Relaxed point defects in SnOSr3 (P63/mmc)

Each is one defect in a periodic cell, named by the atoms that it adds and removes. Nearby atoms may have rearranged, and its site needn't be the most stable one. Unless it was free, the lattice is the bulk crystal's, which may come from another functional.

O in place of one Sn atom (O13Sn11Sr36, charge +2), relaxed in r2SCAN+rVV10:
60
Lattice="0 0 11.9323 10.8809 6.2821 0 0 12.5642 0" pbc="T T T"
Sr 7.087 6.181 0.012
Sr 3.776 12.466 0.006
Sr 1.65 2.925 0.104
Sr 9.219 9.19 0.088
Sr 10.878 12.448 0.075
O 0.002 1.315 1.13
O 7.275 8.307 1.391
O 3.6 14.589 1.389
O 10.878 14.645 1.397
Sr 1.74 1.125 2.916
Sr 3.632 4.129 2.898
Sr 9.143 7.411 2.914
Sr 7.253 10.407 2.894
Sn 3.556 10.488 2.892
Sn 7.306 16.76 2.895
Sr 1.757 7.319 3.026
Sr 5.526 7.358 2.973
Sr 0.001 10.338 2.964
Sr 5.358 13.643 2.969
Sr 9.114 13.607 3.028
Sn 10.871 10.62 3.078
O 3.636 2.15 4.499
O 0 8.422 4.533
O 7.246 8.432 4.5
Sr 1.826 3.236 5.883
Sr 5.45 3.186 5.886
Sr 7.298 6.349 5.912
Sn 10.875 6.293 5.945
Sr 1.837 9.455 5.906
Sr 5.444 9.474 5.888
Sr 9.064 9.536 5.88
Sr 3.585 12.631 5.915
Sr 9.061 15.745 5.913
Sn 3.651 6.313 5.965
Sn 7.227 12.596 5.97
Sr 0.005 6.371 6.075
O 0.008 4.231 7.405
O 7.24 4.193 7.354
O 3.65 10.473 7.351
Sr -0.001 2.187 8.739
Sr 1.938 11.41 8.843
Sr 5.474 5.179 8.887
Sr 3.655 8.391 8.869
Sr 5.397 11.473 8.902
Sr 7.22 14.676 8.866
Sr 8.932 17.701 8.851
Sn 7.353 8.291 8.987
Sn 0.002 8.466 9.019
Sr 9.109 11.423 9.04
Sn 3.545 14.577 8.983
Sr 1.77 5.136 9.054
O 3.621 10.421 10.48
O 10.875 10.367 10.523
O 7.25 16.709 10.482
Sr 5.335 3.088 11.844
Sr 5.531 9.368 11.847
Sn 3.628 6.228 11.907
Sr 1.924 9.173 11.897
Sn 7.245 12.504 11.908
Sr 8.947 15.455 11.899

O in place of one Sn atom (O13Sn11Sr36, charge +1, atomic moments summing to 0.2 μB), loosely relaxed in r2SCAN+rVV10:
60
Lattice="0 0 11.9323 10.8809 6.2821 0 0 12.5642 0" pbc="T T T"
Sr 7.119 6.167 0.014
Sr 3.745 12.454 0.007
Sr 1.648 2.93 0.11
Sr 9.214 9.19 0.079
Sr 10.873 12.44 0.078
O 0.001 1.454 1.24
O 7.276 8.303 1.387
O 3.596 14.587 1.387
O 10.878 14.632 1.391
Sr 1.736 1.131 2.934
Sr 3.638 4.129 2.907
Sr 9.146 7.427 2.929
Sr 0.002 10.346 2.938
Sr 7.244 10.41 2.894
Sn 3.565 10.483 2.903
Sn 7.301 16.748 2.896
Sr 1.756 7.329 3.017
Sr 5.531 7.356 2.969
Sr 5.35 13.643 2.965
Sr 9.11 13.613 3.022
Sn 10.871 10.634 3.101
O 3.635 2.146 4.503
O 7.243 8.432 4.503
O 10.879 14.711 4.522
Sr 1.83 3.242 5.889
Sr 5.451 3.188 5.887
Sn 3.653 6.304 5.949
Sn 10.877 6.287 5.936
Sr 7.303 6.35 5.929
Sr 1.826 9.459 5.911
Sr 5.437 9.468 5.892
Sr 9.054 9.542 5.889
Sr 3.582 12.628 5.933
Sr 9.068 15.742 5.917
Sn 7.221 12.589 5.955
Sr 0.01 6.359 6.069
O 0.007 4.206 7.404
O 7.252 4.191 7.354
O 3.634 10.472 7.353
Sr 0 2.152 8.758
Sr 5.491 5.186 8.888
Sn 7.317 8.31 8.948
Sr 3.652 8.386 8.866
Sr 1.902 11.41 8.877
Sr 5.389 11.473 8.893
Sr 7.234 14.671 8.866
Sr 8.971 17.7 8.874
Sr 1.77 5.128 9.042
Sn 0.001 8.382 8.968
Sr 9.113 11.421 9.035
Sn 3.569 14.585 8.957
O 3.628 10.412 10.47
O 10.878 10.359 10.52
O 7.253 16.701 10.474
Sr 5.523 9.361 11.84
Sr 5.345 15.638 11.843
Sn 3.638 6.235 11.904
Sr 1.896 9.199 11.876
Sn 7.245 12.502 11.902
Sr 8.978 15.491 11.885

O in place of one Sr atom (O13Sn12Sr35, charge -2), relaxed in r2SCAN+rVV10:
60
Lattice="0 0 11.9323 10.8809 6.2821 0 0 12.5642 0" pbc="T T T"
Sr 5.572 3.299 0.042
Sn 7.382 12.631 0.006
Sr 2.037 9.837 0.343
O 3.702 2.212 1.247
O 7.331 8.426 1.327
O 0.046 8.458 1.376
O 3.475 11.778 1.676
Sr 2.008 13.43 2.685
Sr 5.253 13.376 2.774
Sr 9.082 13.643 2.831
Sr 3.638 4.06 2.909
Sn 0.048 4.154 2.882
Sr 1.728 7.293 2.888
Sr 5.553 7.352 2.857
Sr 9.087 7.353 2.872
Sn 7.29 16.768 2.898
Sr 7.359 10.356 3.007
Sr 10.76 16.637 3.059
Sn 3.714 10.239 3.201
O 3.652 14.543 4.41
O 7.302 8.335 4.481
O 10.828 14.591 4.465
Sr 1.805 3.011 5.805
Sn 3.663 6.315 5.802
Sr 10.822 12.47 5.818
Sn 7.313 12.556 5.778
Sr 5.47 15.652 5.782
Sr 7.255 6.235 5.86
Sr 1.775 9.342 5.948
Sr 9.119 9.298 5.918
Sn 0.026 12.512 5.876
Sr 9.032 15.572 5.955
Sr 3.775 12.52 6.122
Sr 5.541 9.499 6.152
O 3.497 10.349 7.286
O 10.868 10.431 7.28
O 7.221 16.685 7.293
Sn 3.583 2.29 8.778
Sr 5.491 5.195 8.84
Sr 1.701 5.272 8.758
Sn 10.841 14.635 8.845
Sr 9.031 17.682 8.816
Sr 0.045 2.156 8.901
Sn 7.369 8.282 8.873
Sr 1.974 11.43 8.917
Sr 8.941 11.42 8.864
Sr 7.079 14.586 8.901
Sr 3.705 8.581 9.027
O 0.015 4.262 10.396
O 7.283 16.758 10.404
O 3.556 10.461 10.568
Sr 3.933 12.746 11.46
Sr 0.115 6.453 11.732
Sr 1.914 3.252 11.797
Sn 10.865 6.339 11.825
Sr 7.319 6.395 11.755
Sr 5.602 9.627 11.761
Sr 9.185 15.769 11.792
Sn 3.685 6.35 11.866
Sr 9.196 9.532 11.924

O in place of one Sr atom (O13Sn12Sr35, charge -4), relaxed in r2SCAN+rVV10:
60
Lattice="0 0 11.9323 10.8809 6.2821 0 0 12.5642 0" pbc="T T T"
Sn 3.608 6.273 0.044
Sr 3.597 12.517 0.046
Sn 7.243 12.646 0.004
Sr 7.129 6.241 0.131
Sr 10.744 12.481 0.107
Sn 0.097 12.38 0.309
O 3.637 2.11 1.415
O 10.878 14.645 1.426
O 7.226 8.304 1.453
Sr 1.837 1.139 2.976
Sr 3.678 4.131 2.989
Sn 0.106 4.189 2.971
Sr 1.734 7.323 2.986
Sr 9.059 7.418 2.979
Sr 5.44 7.493 2.973
Sr 7.552 10.319 2.981
Sr 0.091 10.384 2.981
Sn 3.695 10.476 2.981
Sr 5.384 13.586 2.979
Sr 9.071 13.763 2.973
Sn 7.231 16.722 2.979
O 3.633 2.102 4.547
O 7.217 8.296 4.495
O 10.873 14.642 4.535
Sn 0.093 12.38 5.666
Sr 7.123 6.242 5.829
Sr 10.732 12.472 5.849
Sn 3.607 6.272 5.924
Sr 3.587 12.51 5.92
Sr 1.831 3.187 6.008
Sr 1.852 9.391 6.022
Sr 5.644 9.504 6.001
Sn 7.234 12.643 5.96
Sr 5.452 15.661 5.989
Sr 9.14 15.782 6.013
Sr 9.551 8.71 7.025
O 3.719 10.478 7.291
O 7.244 4.252 7.373
O 0.053 4.377 7.367
Sn 3.777 2.188 8.946
Sr 1.698 5.148 8.95
Sr 5.452 5.291 8.947
Sr 3.459 8.655 8.945
Sr 5.237 11.572 8.95
Sr 8.97 5.505 8.952
O 10.275 7.546 8.957
Sn 6.843 8.361 8.957
Sr 9.155 11.571 8.953
Sr 1.296 12.507 8.958
Sn 10.839 14.736 8.952
Sr 7.315 14.834 8.951
O 7.237 4.252 10.524
O 0.046 4.372 10.529
O 3.716 10.481 10.604
Sr 9.546 8.704 10.895
Sr 1.834 3.193 11.894
Sr 1.856 9.4 11.878
Sr 5.644 9.509 11.887
Sr 5.453 15.662 11.909
Sr 9.137 15.787 11.884

O in place of one Sr atom (O13Sn12Sr35, charge -3, atomic moments summing to 0.4 μB), relaxed in r2SCAN+rVV10:
60
Lattice="0 0 11.9323 10.8809 6.2821 0 0 12.5642 0" pbc="T T T"
Sr 9.172 9.551 -0.001
Sr 5.577 3.317 0.052
Sr 2.047 9.912 0.364
O 3.703 2.246 1.229
O 7.318 8.444 1.344
O 0.052 8.475 1.381
O 3.512 11.832 1.539
Sr 2.037 13.389 2.641
Sr 5.234 13.338 2.72
Sr 9.095 13.645 2.83
Sr 3.634 4.049 2.921
Sn 0.046 4.16 2.88
Sr 1.77 7.327 2.897
Sr 5.519 7.379 2.9
Sr 9.076 7.356 2.866
Sn 7.293 16.772 2.905
Sr 7.344 10.357 3.042
Sr 10.775 16.641 3.076
Sn 3.72 10.207 3.254
O 3.652 14.525 4.397
O 7.308 8.32 4.494
O 10.841 14.584 4.466
Sr 1.813 2.993 5.801
Sn 7.314 12.546 5.791
Sr 10.829 12.451 5.805
Sr 5.477 15.628 5.772
Sn 3.648 6.198 5.858
Sr 7.248 6.214 5.852
Sr 1.831 9.296 5.935
Sr 9.116 9.283 5.932
Sn 0.01 12.505 5.899
Sr 9.058 15.566 5.972
Sr 5.522 9.468 6.147
Sr 3.767 12.496 6.077
O 3.5 10.339 7.298
O 10.865 10.42 7.282
O 7.226 16.671 7.297
Sr 1.703 5.27 8.746
Sn 3.578 2.276 8.76
Sr 5.477 5.187 8.827
Sn 10.839 14.632 8.845
Sr 9.02 17.696 8.823
Sr 0.043 2.157 8.914
Sn 7.358 8.281 8.885
Sr 1.959 11.415 8.892
Sr 8.946 11.431 8.862
Sr 7.088 14.599 8.9
Sr 3.721 8.583 9.05
O 0.009 4.264 10.403
O 7.281 16.765 10.41
O 3.546 10.471 10.546
Sr 3.95 12.78 11.382
Sr 0.13 6.469 11.736
Sr 1.905 3.261 11.8
Sr 7.287 6.42 11.763
Sn 10.835 6.357 11.817
Sr 5.548 9.691 11.848
Sr 9.194 15.788 11.798
Sn 3.687 6.353 11.868
Sn 7.408 12.648 11.922

Sn in place of one O atom (O11Sn13Sr36, charge -2), relaxed in r2SCAN+rVV10:
60
Lattice="0 0 11.9323 10.8809 6.2821 0 0 12.5642 0" pbc="T T T"
Sr 1.786 3.137 0.115
Sn 3.672 6.306 0.103
Sr 9.067 9.424 0.069
Sn 0 12.521 0.095
Sr 10.871 12.545 0.115
Sn 7.22 12.582 0.094
O 0 8.401 1.412
O 7.239 8.367 1.411
O 3.647 14.643 1.408
Sn 7.25 4.191 2.946
Sr 5.471 7.34 2.914
Sr 0.003 10.452 2.928
Sn 3.628 10.467 2.946
Sr 5.431 13.624 2.923
Sr 3.679 4.128 2.959
Sr 9.008 7.337 2.967
Sr 1.791 7.399 2.965
Sr 7.232 10.41 2.967
Sn 10.868 10.462 2.972
Sr 1.899 13.598 2.952
Sr 9.103 13.686 2.954
O 0.004 8.514 4.448
O 3.753 14.588 4.444
O 7.139 8.307 4.454
Sr 2 3.013 5.838
Sr 10.865 12.787 5.849
Sr 7.18 6.245 5.901
Sn 3.665 6.301 5.912
Sr 8.849 9.298 5.901
Sr 5.371 9.368 5.903
Sr 1.8 9.493 5.918
Sr 3.701 12.532 5.915
Sn 7.213 12.582 5.933
Sr 5.497 15.657 5.915
Sr 9.078 15.78 5.914
Sn 10.877 18.795 5.931
O 7.255 4.188 7.363
O 3.631 10.467 7.363
Sn 0.02 4.194 7.503
Sr 5.503 5.199 8.907
Sr 8.997 5.199 8.914
Sr 3.624 8.443 8.908
Sr 1.88 11.478 8.91
Sr 5.38 11.467 8.914
Sr 7.256 14.732 8.909
Sn 7.163 8.32 8.99
Sn 0.004 8.477 8.977
Sn 3.718 14.604 8.972
Sr 0.009 1.894 9.233
Sr 8.906 11.625 9.243
Sr 1.962 5.312 9.301
O 7.249 4.187 10.481
O 3.626 10.46 10.48
O 0.007 4.195 10.812
Sr 7.245 6.279 11.906
Sr 1.79 9.42 11.883
Sr 5.436 9.416 11.907
Sr 3.642 12.564 11.892
Sr 5.427 15.688 11.883
Sr 9.073 15.712 11.901

Sn in place of one O atom (O11Sn13Sr36, charge -1, atomic moments summing to 0.6 μB), relaxed in r2SCAN+rVV10:
60
Lattice="0 0 11.9323 10.8809 6.2821 0 0 12.5642 0" pbc="T T T"
Sr 1.804 3.144 0.083
Sr 0 6.273 0.081
Sn 3.664 6.299 0.094
Sr 9.073 9.425 0.066
Sn 7.229 12.576 0.089
Sn 10.878 18.813 0.09
O 7.248 8.37 1.414
O 3.642 14.646 1.406
O 10.879 14.676 1.408
Sn 7.248 4.194 2.945
Sr 5.47 7.346 2.919
Sr 0.009 10.445 2.932
Sn 3.63 10.467 2.946
Sr 1.899 13.593 2.948
Sr 5.42 13.619 2.931
Sr 3.678 4.131 2.959
Sr 9.005 7.331 2.975
Sr 1.792 7.4 2.965
Sr 7.224 10.409 2.973
Sn 10.868 10.462 3.013
Sr 9.098 13.686 2.95
O 7.146 8.31 4.469
O -0.001 8.505 4.457
O 3.742 14.593 4.454
Sr 2.023 3.009 5.856
Sr 7.171 6.244 5.906
Sn 3.659 6.298 5.919
Sr 8.837 9.292 5.914
Sr 5.365 9.367 5.903
Sr 1.807 9.498 5.913
Sr 3.701 12.527 5.909
Sn 7.22 12.579 5.94
Sr 10.859 12.812 5.866
Sr 5.505 15.659 5.915
Sr 9.075 15.789 5.912
Sn 10.877 18.809 5.939
O 3.63 10.469 7.363
O 7.256 16.752 7.365
Sn 0.011 4.188 7.536
Sr 5.509 5.2 8.909
Sr 3.634 8.449 8.908
Sr 1.88 11.457 8.908
Sr 5.36 11.471 8.911
Sr 7.242 14.738 8.908
Sr 8.991 17.745 8.912
Sn 7.17 8.322 8.993
Sn 0.003 8.458 8.979
Sn 3.707 14.614 8.977
Sr 0.002 1.849 9.242
Sr 8.862 11.632 9.246
Sr 1.999 5.336 9.276
O 3.625 10.461 10.481
O 7.249 16.748 10.48
O 0.012 4.194 10.705
Sr 7.252 6.281 11.903
Sr 1.801 9.424 11.896
Sr 5.442 9.422 11.909
Sr 3.647 12.566 11.893
Sr 5.434 15.689 11.889
Sr 9.081 15.715 11.89

Sn in place of one Sr atom (O12Sn13Sr35, charge -2), relaxed in r2SCAN+rVV10:
60
Lattice="0 0 11.9323 10.8809 6.2821 0 0 12.5642 0" pbc="T T T"
Sr 7.254 6.219 0.03
Sr 0.033 6.274 0.032
Sn 3.649 6.29 0.012
Sn 7.258 12.524 0.028
Sr 3.693 12.49 0.084
Sr 9.003 15.628 0.091
Sn 0.008 12.461 0.242
O 3.599 2.079 1.423
O 7.272 8.343 1.394
O 0.005 8.388 1.448
Sn 0.003 4.196 2.936
Sr 7.271 10.398 2.889
Sr 1.864 1.107 2.994
Sr 3.478 4.12 2.989
Sn 7.211 4.177 2.997
Sr 5.543 7.312 3.017
Sr 9.051 7.4 2.959
Sr 1.823 7.472 2.955
Sn 3.653 10.479 3.006
Sr 9.172 13.592 3.013
Sr 5.404 13.702 3.014
Sr 10.843 16.713 2.991
O 7.294 8.4 4.536
O 0.018 8.476 4.516
O 3.606 2.111 4.572
Sr 9.145 9.642 5.845
Sn 10.841 18.802 5.835
Sr 0.195 6.464 5.945
Sr 5.47 9.437 5.948
Sn 7.259 12.596 5.932
Sr 9.013 15.686 5.942
Sr 5.385 3.235 5.976
Sn 3.686 6.337 5.951
Sr 7.36 6.339 6.04
Sr 1.808 9.571 5.994
Sr 3.731 12.598 5.978
Sr 1.664 2.991 6.203
O 0.118 4.582 7.205
O 3.655 10.523 7.384
O 7.266 16.741 7.413
Sn 10.151 7.813 8.386
Sn 7.166 8.293 8.947
Sr 3.509 8.507 8.919
Sr 9.273 11.22 8.868
Sr 7.286 14.625 8.95
Sr 1.733 5.079 8.961
Sr 5.508 5.176 8.965
Sn 0.027 8.394 8.961
Sr 5.371 11.48 8.979
Sr 1.722 11.86 9.004
Sn 3.79 14.625 8.955
Sr 9.069 17.518 9.068
O 3.642 10.469 10.524
O 0.03 4.335 10.61
O 7.221 16.688 10.561
Sr 1.731 2.935 11.717
Sr 9.162 9.28 11.751
Sr 5.365 3.14 11.927
Sr 5.439 9.339 11.921
Sr 1.748 9.485 11.88

Sn in place of one Sr atom (O12Sn13Sr35, charge -4), relaxed in r2SCAN+rVV10:
60
Lattice="0 0 11.9323 10.8809 6.2821 0 0 12.5642 0" pbc="T T T"
Sn 3.723 6.34 0.004
Sr 3.736 12.575 0.015
Sn 7.278 12.612 0.024
Sr 9.051 15.72 0.014
Sr 9.191 9.702 0.22
Sn 0.159 12.457 0.262
O 3.648 2.123 1.383
O 7.329 8.426 1.419
O 0.041 8.456 1.441
Sr 1.863 1.09 2.944
Sn 7.24 4.179 2.945
Sr 5.565 7.295 2.867
Sr 9.184 13.576 2.91
Sr 3.476 4.11 2.964
Sr 9.066 7.377 3.006
Sr 1.829 7.46 3.03
Sn 3.711 10.453 2.975
Sr 5.419 13.71 2.953
Sr 10.87 16.707 2.964
Sn 0.023 4.208 3.052
Sr 7.259 10.391 3.108
O 0.008 8.374 4.517
O 3.615 14.645 4.532
O 7.292 8.336 4.563
Sn 0.007 12.456 5.731
Sr 8.99 15.648 5.826
Sr 7.227 6.241 5.935
Sn 3.614 6.263 5.917
Sr 5.377 9.335 5.937
Sr 3.676 12.499 5.866
Sn 7.258 12.552 5.918
Sr 10.88 12.557 5.937
Sr 5.352 3.138 5.975
Sr 1.711 9.505 6.037
Sr 1.704 2.946 6.166
Sr 9.119 9.255 6.182
O 0.026 4.337 7.291
O 3.584 10.514 7.339
O 7.209 16.696 7.305
Sn 6.956 8.379 8.807
Sr 9.091 17.504 8.776
Sr 1.749 5.125 8.911
Sr 5.521 5.204 8.926
Sn 0.033 8.386 8.934
Sr 5.353 11.485 8.894
Sr 1.665 12.004 8.921
Sr 7.316 14.625 8.918
Sn 3.827 14.667 8.916
Sr 3.503 8.554 8.964
Sr 9.274 11.099 9.055
Sn 9.872 7.735 9.734
O 3.674 10.536 10.514
O 7.3 16.747 10.46
O 0.169 4.57 10.676
Sr 1.683 2.948 11.633
Sr 7.472 6.407 11.755
Sr 5.418 3.268 11.918
Sr 0.243 6.474 11.919
Sr 5.505 9.433 11.906
Sr 1.835 9.583 11.91

Sn in place of one Sr atom (O12Sn13Sr35, charge -1, atomic moments summing to 0.5 μB), loosely relaxed in r2SCAN+rVV10:
60
Lattice="0 0 11.9323 10.8809 6.2821 0 0 12.5642 0" pbc="T T T"
Sr 7.302 6.226 0.026
Sr 5.423 9.352 0.006
Sn 7.266 12.523 0.015
Sr 0.076 6.29 0.055
Sr 3.721 12.501 0.071
Sr 8.991 15.615 0.065
Sn 10.858 18.756 0.15
O 3.595 2.084 1.408
O 0.007 8.415 1.449
O 7.268 8.356 1.398
Sr 7.233 10.406 2.918
Sr 3.484 4.123 2.964
Sn 7.223 4.178 2.984
Sr 5.544 7.307 3.002
Sr 9.035 7.412 2.962
Sr 1.81 7.472 2.973
Sn 3.629 10.488 2.988
Sn 10.878 10.47 2.959
Sr 1.886 13.65 2.983
Sr 9.177 13.59 3.004
Sr 5.399 13.708 2.999
Sr 10.825 16.712 2.986
O 7.283 8.39 4.535
O 0.013 8.468 4.529
O 3.602 2.111 4.557
Sn 10.841 6.277 5.926
Sr 5.438 9.421 5.919
Sr 9.113 9.597 5.887
Sn 7.264 12.571 5.94
Sr 9.007 15.675 5.94
Sr 5.392 3.236 5.953
Sn 3.67 6.32 5.97
Sr 7.347 6.313 6.007
Sr 0.158 6.413 5.954
Sr 1.791 9.569 5.996
Sr 3.731 12.586 5.965
Sr 1.72 3.027 6.144
O 0.05 4.482 7.225
O 3.659 10.506 7.386
O 7.256 16.741 7.402
Sn 10.265 7.888 8.59
Sn 7.252 8.321 8.936
Sr 3.488 8.479 8.925
Sr 9.254 11.348 8.912
Sr 7.253 14.633 8.941
Sr 1.726 5.024 8.958
Sr 5.5 5.187 8.95
Sn 0.022 8.384 8.962
Sr 5.401 11.453 8.969
Sr 1.81 11.781 8.985
Sn 3.785 14.619 8.955
Sr 9.056 17.526 9.021
O 3.644 10.469 10.51
O 7.23 16.701 10.533
O 0.021 4.363 10.618
Sr 1.713 2.926 11.72
Sr 9.135 9.355 11.794
Sr 5.374 3.159 11.925
Sn 3.655 6.29 11.913
Sr 1.764 9.483 11.891

Sn in place of one Sr atom (O12Sn13Sr35, charge -3, atomic moments summing to 0.4 μB), relaxed in r2SCAN+rVV10:
60
Lattice="0 0 11.9323 10.8809 6.2821 0 0 12.5642 0" pbc="T T T"
Sn 3.717 6.341 0.002
Sn 7.277 12.603 0.024
Sr 9.039 15.709 0.018
Sr 9.183 9.689 0.179
Sn 0.081 12.493 0.208
O 3.638 2.125 1.385
O 7.321 8.422 1.415
O 0.04 8.469 1.44
Sr 1.866 1.092 2.944
Sn 7.231 4.18 2.942
Sr 5.562 7.302 2.885
Sr 9.18 13.585 2.911
Sr 3.483 4.115 2.975
Sn 0.017 4.208 3.033
Sr 9.056 7.388 3.004
Sr 1.827 7.463 3.025
Sn 3.692 10.464 2.966
Sr 5.417 13.714 2.953
Sr 10.85 16.711 2.969
Sr 7.263 10.397 3.096
O 0.002 8.378 4.511
O 3.604 14.639 4.531
O 7.28 8.34 4.562
Sn 0.007 12.46 5.731
Sr 8.988 15.633 5.835
Sr 7.24 6.224 5.918
Sr 0.012 6.269 5.932
Sn 3.62 6.268 5.93
Sr 3.676 12.489 5.867
Sn 7.26 12.542 5.93
Sr 5.358 3.132 5.971
Sr 5.396 9.333 5.956
Sr 1.725 9.495 6.031
Sr 1.706 2.937 6.17
Sr 9.123 9.271 6.164
O 0.023 4.333 7.289
O 7.217 16.692 7.314
O 3.613 10.493 7.35
Sr 9.08 17.515 8.79
Sr 1.744 5.105 8.916
Sr 5.516 5.196 8.927
Sn 7.04 8.343 8.867
Sn 0.029 8.394 8.935
Sr 5.361 11.479 8.901
Sr 1.681 11.956 8.91
Sn 3.811 14.644 8.928
Sr 7.304 14.626 8.931
Sr 3.506 8.539 8.973
Sr 9.272 11.155 9.045
Sn 9.996 7.782 9.631
O 3.671 10.531 10.513
O 7.291 16.75 10.468
O 0.157 4.578 10.679
Sr 1.689 2.978 11.666
Sr 7.433 6.38 11.792
Sr 5.413 3.264 11.925
Sr 0.235 6.479 11.922
Sr 5.498 9.443 11.919
Sr 1.831 9.593 11.918
Sr 3.743 12.589 11.93

Sr in place of one O atom (O11Sn12Sr37, charge +2), relaxed in r2SCAN+rVV10:
60
Lattice="0 0 11.9323 10.8809 6.2821 0 0 12.5642 0" pbc="T T T"
Sn 3.64 6.394 0.006
Sr 9.083 9.483 0.013
Sr 8.937 15.721 0.137
Sr 1.862 3.567 0.429
O 7.246 8.427 1.361
O 10.857 14.725 1.412
O 3.641 2.193 1.457
Sr 7.124 10.467 2.848
Sr 1.77 7.386 2.898
Sr 5.467 7.423 2.898
Sr 8.98 7.375 2.912
Sr 0.012 10.432 2.933
Sn 3.595 10.535 2.914
Sr 5.424 13.708 2.91
Sr 1.902 1.118 2.952
Sn 7.258 4.228 2.963
Sn 10.87 10.551 3.017
Sr 9.136 13.622 3.013
Sr 3.773 4.191 3.155
O 7.221 8.4 4.447
O 0.025 8.395 4.503
O 3.658 14.669 4.543
Sr 8.976 9.678 5.591
Sr 7.193 6.242 5.847
Sr 1.881 9.453 5.841
Sn 0.048 12.508 5.771
Sr 3.72 12.545 5.879
Sn 7.288 12.586 5.929
Sr 9.097 15.747 5.913
Sr 1.886 3.088 5.985
Sn 3.632 6.303 5.97
Sr 0.098 6.416 5.957
Sr 5.458 9.397 5.973
Sr 5.533 15.633 5.99
O 3.614 10.502 7.326
O 7.32 16.743 7.368
Sr 9.603 7.773 8.15
Sr 1.879 11.47 8.831
Sr 5.57 5.216 8.871
Sn 0.017 8.343 8.925
Sr 3.543 8.503 8.917
Sr 5.369 11.517 8.924
Sn 3.973 14.671 8.881
Sn 6.852 8.483 9.008
Sr 9.114 11.449 9.009
Sr 7.311 14.628 8.956
Sr 9.088 17.392 9.046
Sr 1.903 5.423 9.086
Sr 1.021 2.308 9.622
O 3.562 10.558 10.467
O 7.256 16.744 10.509
O 0.13 4.303 10.62
Sr 7.209 6.364 11.841
Sn 10.828 6.353 11.783
Sr 5.381 3.217 11.874
Sr 1.764 9.526 11.888
Sr 5.37 9.486 11.887
Sn 7.246 12.59 11.911
Sr 3.612 12.665 11.872
Sr 10.788 12.721 11.886

Sr in place of one O atom (O11Sn12Sr37, charge +4), relaxed in r2SCAN+rVV10:
60
Lattice="0 0 11.9323 10.8809 6.2821 0 0 12.5642 0" pbc="T T T"
Sr 7.066 6.213 0.018
Sr 5.297 9.308 0.005
Sr 3.629 12.523 0.018
Sn 7.257 12.592 0.04
Sr 9.036 15.747 0.039
Sr 1.901 3.142 0.143
Sr 0.004 6.371 0.123
Sn 0.026 12.551 0.057
O 7.201 8.347 1.349
O 3.642 14.645 1.453
O 10.875 14.681 1.452
Sn 0.145 4.281 2.734
Sr 7.114 10.427 2.746
Sr 8.951 7.232 2.766
Sr 3.709 4.148 2.98
Sr 1.806 7.393 2.964
Sr 5.472 7.369 3.032
Sr 0.021 10.43 2.96
Sn 3.627 10.503 2.988
Sr 1.9 13.639 3.042
Sr 5.415 13.648 2.956
Sr 9.122 13.695 3.049
Sn 7.287 16.749 2.996
O 7.273 8.393 4.416
O 0.063 8.473 4.558
O 3.741 14.661 4.56
Sr 9.271 9.566 5.057
Sr 1.972 9.528 5.846
Sr 5.633 15.739 5.866
Sr 2.09 3.139 5.977
Sn 3.618 6.276 5.983
Sr 7.31 6.366 5.985
Sr 0.12 6.529 5.983
Sr 5.562 9.443 5.991
Sr 3.813 12.596 6.035
Sr 9.209 15.877 6.036
Sn 10.866 6.577 6.123
Sn 7.487 12.418 6.102
O 7.308 4.248 7.378
O 3.702 10.473 7.373
Sr 9.222 9.419 8.012
Sr 5.422 5.142 8.905
Sr 3.546 8.392 8.905
Sr 1.933 11.334 8.895
Sr 7.206 14.846 8.911
Sn 0.06 8.478 8.961
Sr 5.423 11.424 9.045
Sn 3.797 14.651 8.951
Sr 1.823 5.245 9.129
Sr 8.968 5.288 9.057
Sn 6.834 8.144 9.142
Sr 9.063 12.173 9.246
Sr 0.672 1.74 9.286
O 10.63 10.294 9.898
O 7.227 4.179 10.517
O 3.603 10.444 10.507
Sr 8.99 9.364 11.789
Sn 3.544 6.242 11.923
Sr 1.768 9.468 11.918
Sr 5.46 15.633 11.916

Sr in place of one O atom (O11Sn12Sr37, charge -2), loosely relaxed in r2SCAN+rVV10:
60
Lattice="0 0 11.9323 10.8809 6.2821 0 0 12.5642 0" pbc="T T T"
Sr 1.818 3.151 0.026
Sr 0.005 6.278 0.013
Sn 7.233 12.583 0.045
Sn 3.657 6.293 0.07
Sr 9.095 9.438 0.054
Sn 0.01 12.536 0.058
O 3.622 2.106 1.413
O 0.008 8.362 1.406
O 7.27 8.38 1.401
Sr 5.48 7.353 2.914
Sr 0.017 10.41 2.932
Sr 5.396 13.651 2.937
Sr 3.623 4.128 2.998
Sr 9.003 7.336 2.972
Sr 1.761 7.361 2.987
Sr 7.221 10.41 2.967
Sn 3.615 10.468 2.966
Sn 10.87 10.468 2.983
Sr 1.874 13.62 2.965
Sr 9.106 13.656 2.951
Sn 7.25 16.743 2.964
O 7.214 8.355 4.487
O 3.688 14.624 4.504
O 10.879 14.732 4.5
Sr 1.926 3.061 5.934
Sr 7.226 6.259 5.927
Sr 8.917 9.35 5.907
Sr 1.801 9.444 5.938
Sr 5.403 9.403 5.925
Sr 3.654 12.55 5.938
Sr 10.862 12.676 5.888
Sr 5.456 15.679 5.948
Sr 9.069 15.722 5.942
Sn 0.016 0.025 5.979
Sn 3.63 6.283 5.952
Sn 7.267 12.573 5.968
O 3.622 10.464 7.367
O 7.254 16.746 7.369
Sr 10.869 10.469 7.591
Sr 5.532 5.222 8.92
Sr 3.661 8.455 8.918
Sr 1.87 11.446 8.93
Sr 5.358 11.509 8.924
Sr 7.221 14.73 8.927
Sr 9.018 17.728 8.924
Sn 7.235 8.359 8.973
Sn 3.669 14.624 8.966
Sn 10.875 14.689 8.959
Sr 2 5.332 9.176
Sr 10.853 8.172 9.205
Sr 8.883 11.577 9.198
O 0.015 4.186 10.444
O 3.636 10.473 10.486
O 7.263 16.755 10.484
Sr 5.433 3.177 11.92
Sr 7.277 6.299 11.882
Sr 1.842 9.393 11.913
Sr 5.469 9.431 11.887
Sr 3.626 12.565 11.924
Sr 9.068 15.699 11.914
